Relaxed crystal structures

K6MnTe4 (P63mc), relaxed in r2SCAN:
{"group": "P6_3mc", "cell": {"a": 10.978, "c": 8.403}, "sites": [["K", "6c", 0.1481, 0.8519, 0], ["K", "6c", 0.4752, 0.5248, 0.3177], ["Mn", "2b", "1/3", "2/3", 0.7009], ["Te", "2b", "1/3", "2/3", 0.0325], ["Te", "6c", 0.1942, 0.8058, 0.5989]]}

K2Te (Fm-3m), relaxed in r2SCAN:
{"group": "Fm-3m", "cell": {"a": 8.182}, "sites": [["K", "8c", 0.25, 0.25, 0.25], ["Te", "4a", 0, 0, 0]]}

Gd6NiTe2 (P-62m), relaxed in r2SCAN:
{"group": "P-62m", "cell": {"a": 8.398, "c": 4.053}, "sites": [["Gd", "3f", 0.4091, 0, 0], ["Gd", "3g", 0.7646, 0, 0.5], ["Ni", "1a", 0, 0, 0], ["Te", "2d", "1/3", "2/3", 0.5]]}

Gd6NiTe2 (P-62m), relaxed in PBEsol:
{"group": "P-62m", "cell": {"a": 8.334, "c": 3.891}, "sites": [["Gd", "3f", 0.407, 0, 0], ["Gd", "3g", 0.7622, 0, 0.5], ["Ni", "1a", 0, 0, 0], ["Te", "2d", "1/3", "2/3", 0.5]]}

Cd2MnTe3 (P3m1), relaxed in r2SCAN:
{"group": "P3m1", "cell": {"a": 4.584, "c": 11.207}, "sites": [["Cd", "1a", 0, 0, 0], ["Cd", "1b", "1/3", "2/3", 0.3411], ["Mn", "1c", "2/3", "1/3", 0.6666], ["Te", "1a", 0, 0, 0.2528], ["Te", "1b", "1/3", "2/3", 0.5947], ["Te", "1c", "2/3", "1/3", 0.9109]]}

Cd2MnTe3 (I-4m2), relaxed in r2SCAN:
{"group": "I-4m2", "cell": {"a": 4.58, "c": 19.404}, "sites": [["Mn", "2a", 0, 0, 0], ["Cd", "4e", 0, 0, 0.3359], ["Te", "4f", 0, 0.5, 0.0776], ["Te", "2d", 0, 0.5, 0.75]]}

Gd5Au2Te (I4/mcm), relaxed in r2SCAN:
{"group": "I4/mcm", "cell": {"a": 7.94, "c": 13.809}, "sites": [["Gd", "4c", 0, 0, 0], ["Gd", "16l", 0.1587, 0.6587, 0.1443], ["Au", "8h", 0.3665, 0.8665, 0], ["Te", "4a", 0, 0, 0.25]]}

Mg3MnTe4 (I-42m), relaxed in r2SCAN:
{"group": "I-42m", "cell": {"a": 6.434, "c": 12.87}, "sites": [["Mn", "2a", 0, 0, 0], ["Mg", "2b", 0, 0, 0.5], ["Mg", "4d", 0, 0.5, 0.25], ["Te", "8i", 0.2464, 0.2464, 0.1235]]}
